Relaxed structures from a DFT study of the aqueous oxidation of the Si-Si bond of Si(OH)3-SiH3 (a cluster model of silicon) by H2O2; 3 further explicit waters, multistep oxidation

They can include metastable forms and fragments. Learned potentials proposed many of the starting structures.

The reactants' complex (14 H, 8 O and 2 Si atoms, singlet), relaxed in B3LYP-D4 in a continuum of water:
24
pbc="F F F"
O -0.866 -0.439 -1.447
Si 0.506 0.506 -1.597
O 1.78 -0.265 -0.916
O 0.128 1.919 -0.86
Si 1.03 0.942 -3.835
O 1.666 -0.06 2.61
O 1.661 -1.122 1.637
O -0.399 1.488 1.758
O -2.132 -0.454 1.004
O -0.597 -2.412 2.155
H -0.818 -1.353 -1.768
H 1.724 -0.568 0.029
H -0.066 1.891 0.113
H -0.075 1.693 -4.485
H 2.276 1.747 -3.937
H 1.23 -0.334 -4.571
H 0.935 0.542 2.299
H 0.835 -1.649 1.864
H -1.158 0.865 1.635
H -0.706 2.184 2.36
H -1.816 -0.463 0.07
H -3.099 -0.409 0.967
H -0.781 -2.486 3.104
H -1.258 -1.762 1.811

The products' complex (14 H, 8 O and 2 Si atoms, singlet), relaxed in B3LYP-D4 in a continuum of water:
24
pbc="F F F"
O -2.196 -2.448 -0.985
Si -1.145 -1.338 -0.399
O -0.19 -0.69 -1.562
O -2.089 -0.215 0.299
Si 0.693 -2.041 2.066
O -0.138 -2.071 0.646
O 2.369 0.009 -0.79
O 1.524 1.748 1.141
O -0.985 2.235 0.295
O -0.836 1.75 -2.415
H -1.851 -3.304 -1.281
H -0.474 0.172 -1.982
H 1.893 1.126 0.462
H 2.141 -1.914 1.781
H 0.44 -3.31 2.786
H 0.244 -0.896 2.894
H -1.703 1.834 -2.841
H 2.824 -0.766 -0.426
H 2.112 2.518 1.126
H -0.056 2.133 0.643
H -1.737 0.712 0.37
H -1.378 2.98 0.774
H -0.959 2.102 -1.501
H 1.497 -0.327 -1.102

An intermediate (14 H, 8 O and 2 Si atoms, singlet), relaxed in B3LYP-D4 in a continuum of water:
24
pbc="F F F"
O -0.992 1.109 0.786
Si -0.785 0.143 -0.597
O 0.853 0.806 -0.89
O -0.06 -1.353 -0.277
Si -1.527 0.879 -2.73
O -2.448 -0.547 -0.528
O -2.684 -1.433 0.633
O 2.576 0.546 0.888
O 2.319 -2.02 0.819
O 0.923 1.359 2.694
H -1.881 1.054 1.166
H 0.857 1.723 -1.201
H -0.716 -2.003 0.026
H -2.988 1.13 -2.87
H -1.166 -0.14 -3.76
H -0.836 2.139 -3.136
H 0.75 0.723 3.406
H -3.246 -2.118 0.232
H 2.635 -0.469 0.94
H 2.043 0.847 1.705
H 1.45 -1.872 0.36
H 2.885 -2.47 0.173
H 0.157 1.272 2.067
H 1.88 0.694 0.092

An intermediate (14 H, 8 O and 2 Si atoms, singlet), relaxed in B3LYP-D4 in a continuum of water:
24
pbc="F F F"
O -0.428 0.48 0.581
Si -0.199 -0.234 -0.914
O 1.55 0.86 -1.005
O 0.873 -1.508 -0.892
Si -0.731 0.916 -2.895
O -1.697 -1.131 -1.044
O -1.848 -2.179 -0.033
O 3.379 -0.004 0.675
O 1.411 -0.103 2.547
O -2.829 -0.311 1.738
H -1.302 0.303 0.998
H 1.44 1.803 -0.799
H 0.441 -2.374 -0.834
H -2.16 0.796 -3.289
H 0.095 0.385 -4.014
H -0.418 2.365 -2.759
H -3.665 0.134 1.522
H -2.314 -1.686 0.685
H 2.781 -0.04 1.466
H 4.044 0.67 0.884
H 1.414 0.62 3.192
H 0.719 0.145 1.886
H -2.847 -0.441 2.699
H 2.291 0.534 -0.397
